Relaxed crystal structures

V2Fe4BeSi (P4/mmm), relaxed in r2SCAN:
{"group": "P4/mmm", "cell": {"a": 3.893, "c": 5.491}, "sites": [["Si", "1a", 0, 0, 0], ["V", "1c", 0.5, 0.5, 0], ["Be", "1d", 0.5, 0.5, 0.5], ["V", "1b", 0, 0, 0.5], ["Fe", "4i", 0, 0.5, 0.252]]}

V2CrFe3Si2 (Pn-3m), relaxed in r2SCAN:
{"group": "Pn-3m", "origin": 2, "cell": {"a": 5.636}, "sites": [["Cr", "2a", 0.25, 0.25, 0.25], ["V", "4b", 0, 0, 0], ["Si", "4c", 0.5, 0.5, 0.5], ["Fe", "6d", 0.25, 0.75, 0.75]]}

V2Fe4ZnSi (P4/mmm), relaxed in r2SCAN:
{"group": "P4/mmm", "cell": {"a": 4.057, "c": 5.668}, "sites": [["Si", "1a", 0, 0, 0], ["V", "1c", 0.5, 0.5, 0], ["Zn", "1d", 0.5, 0.5, 0.5], ["V", "1b", 0, 0, 0.5], ["Fe", "4i", 0, 0.5, 0.2441]]}

V2Fe4BeSi (P4/mmm), relaxed in PBEsol:
{"group": "P4/mmm", "cell": {"a": 3.882, "c": 5.474}, "sites": [["Si", "1a", 0, 0, 0], ["V", "1c", 0.5, 0.5, 0], ["Be", "1d", 0.5, 0.5, 0.5], ["V", "1b", 0, 0, 0.5], ["Fe", "4i", 0, 0.5, 0.2527]]}

V2Fe4BeSi (R-3m), relaxed in r2SCAN:
{"group": "R-3m", "cell": {"a": 3.889, "c": 19.065}, "sites": [["Si", "3a", 0, 0, 0], ["Be", "3b", 0, 0, 0.5], ["V", "6c", 0, 0, 0.2473], ["Fe", "6c", 0, 0, 0.1253], ["Fe", "6c", 0, 0, 0.375]]}

V2Fe3RuBeSi (Pmm2), relaxed in r2SCAN:
{"group": "Pmm2", "cell": {"a": 3.944, "b": 3.976, "c": 5.598}, "sites": [["Si", "1a", 0, 0, 0.994], ["V", "1d", 0.5, 0.5, 0.9906], ["Be", "1d", 0.5, 0.5, 0.5063], ["V", "1a", 0, 0, 0.5075], ["Ru", "1b", 0, 0.5, 0.254], ["Fe", "1c", 0.5, 0, 0.2511], ["Fe", "1b", 0, 0.5, 0.7487], ["Fe", "1c", 0.5, 0, 0.7486]]}

TiFe4Si3 (P4/mmm), relaxed in r2SCAN:
{"group": "P4/mmm", "cell": {"a": 3.924, "c": 5.552}, "sites": [["Ti", "1a", 0, 0, 0], ["Si", "1c", 0.5, 0.5, 0], ["Si", "1d", 0.5, 0.5, 0.5], ["Si", "1b", 0, 0, 0.5], ["Fe", "4i", 0, 0.5, 0.2594]]}

Ti4Fe16AlSi11 (I4/mmm), relaxed in r2SCAN:
{"group": "I4/mmm", "cell": {"a": 7.865, "c": 11.13}, "sites": [["Al", "2a", 0, 0, 0], ["Si", "2b", 0, 0, 0.5], ["Si", "4c", 0, 0.5, 0], ["Si", "8h", 0.2484, 0.2484, 0], ["Si", "4e", 0, 0, 0.2482], ["Si", "4d", 0, 0.5, 0.25], ["Ti", "8f", 0.25, 0.25, 0.25], ["Fe", "16n", 0, 0.2547, 0.1217], ["Fe", "16n", 0, 0.2492, 0.3803]]}

Ti6Fe24AlSi17 (Immm), relaxed in r2SCAN:
{"group": "Immm", "cell": {"a": 5.557, "b": 16.673, "c": 11.122}, "sites": [["Al", "2a", 0, 0, 0], ["Si", "2c", 0.5, 0.5, 0], ["Si", "4g", 0, 0.3336, 0], ["Si", "4h", 0, 0.3329, 0.5], ["Si", "2b", 0, 0.5, 0.5], ["Si", "2d", 0.5, 0, 0.5], ["Si", "4g", 0, 0.1652, 0], ["Si", "4h", 0, 0.1666, 0.5], ["Si", "4i", 0, 0, 0.2476], ["Si", "8l", 0, 0.3332, 0.2495], ["Ti", "4j", 0.5, 0, 0.2503], ["Ti", "8l", 0, 0.1668, 0.2502], ["Fe", "16o", 0.2546, 0.0851, 0.1222], ["Fe", "16o", 0.2495, 0.2504, 0.1198], ["Fe", "16o", 0.2504, 0.4168, 0.1197]]}
